Relaxed structures: SrRuP

In SrRuP, every Sr atom was replaced by Ba or La. Each began in the structure of SrRuP, and the atoms and the lattice relaxed within its symmetry.

SrRuP (P4/nmm), relaxed in GAM (VASP):
{"group": "P4/nmm", "origin": 2, "cell": {"a": 3.996, "c": 8.962}, "sites": [["P", "2c", 0.25, 0.25, 0.1293], ["Ru", "2a", 0.25, 0.75, 0], ["Sr", "2c", 0.25, 0.25, 0.6964]]}

BaRuP (P4/nmm), relaxed in GAM (VASP):
{"group": "P4/nmm", "origin": 2, "cell": {"a": 4.036, "c": 9.854}, "sites": [["Ba", "2c", 0.25, 0.25, 0.7075], ["P", "2c", 0.25, 0.25, 0.115], ["Ru", "2a", 0.25, 0.75, 0]]}

LaRuP (P4/nmm), relaxed in PBEsol (our DFT code):
{"group": "P4/nmm", "origin": 2, "cell": {"a": 3.997, "c": 7.827}, "sites": [["La", "2c", 0.25, 0.25, 0.6927], ["P", "2c", 0.25, 0.25, 0.1595], ["Ru", "2a", 0.25, 0.75, 0]]}

LaRuP (P4/nmm), relaxed in GAM (VASP):
{"group": "P4/nmm", "origin": 2, "cell": {"a": 3.973, "c": 8.381}, "sites": [["La", "2c", 0.25, 0.25, 0.7094], ["P", "2c", 0.25, 0.25, 0.1475], ["Ru", "2a", 0.25, 0.75, 0]]}

BaRuP (P4/nmm), held on the lattice of SrRuP, relaxed in r2SCAN (our DFT code):
{"group": "P4/nmm", "origin": 2, "cell": {"a": 4.02, "c": 9.086}, "sites": [["Ba", "2c", 0.25, 0.25, 0.6957], ["P", "2c", 0.25, 0.25, 0.1273], ["Ru", "2a", 0.25, 0.75, 0]]}

BaRuP (P4/nmm), held on the lattice of SrRuP, relaxed in PBEsol (our DFT code):
{"group": "P4/nmm", "origin": 2, "cell": {"a": 3.998, "c": 8.793}, "sites": [["Ba", "2c", 0.25, 0.25, 0.6915], ["P", "2c", 0.25, 0.25, 0.1331], ["Ru", "2a", 0.25, 0.75, 0]]}

BaRuP (P4/nmm), held on the lattice of SrRuP, relaxed in GAM (VASP):
{"group": "P4/nmm", "origin": 2, "cell": {"a": 3.996, "c": 8.962}, "sites": [["Ba", "2c", 0.25, 0.25, 0.692], ["P", "2c", 0.25, 0.25, 0.1271], ["Ru", "2a", 0.25, 0.75, 0]]}
